Relaxed crystal structures

MoO3 (Pm-3m), relaxed in r2SCAN:
{"group": "Pm-3m", "cell": {"a": 3.79}, "sites": [["Mo", "1a", 0, 0, 0], ["O", "3d", 0.5, 0, 0]]}

MoO3 (Cmcm), relaxed in r2SCAN:
{"group": "Cmcm", "cell": {"a": 3.749, "b": 14.985, "c": 3.719}, "sites": [["Mo", "4c", 0, 0.1009, 0.25], ["O", "4c", 0, 0.2118, 0.25], ["O", "4c", 0, 0.5812, 0.25], ["O", "4c", 0, 0.9342, 0.25]]}

MoO3 (P63), relaxed in r2SCAN:
{"group": "P6_3", "cell": {"a": 4.937, "c": 4.629}, "sites": [["Mo", "2b", "1/3", "2/3", 0.169], ["O", "6c", 0.3726, -0.0007, -0.0086]]}
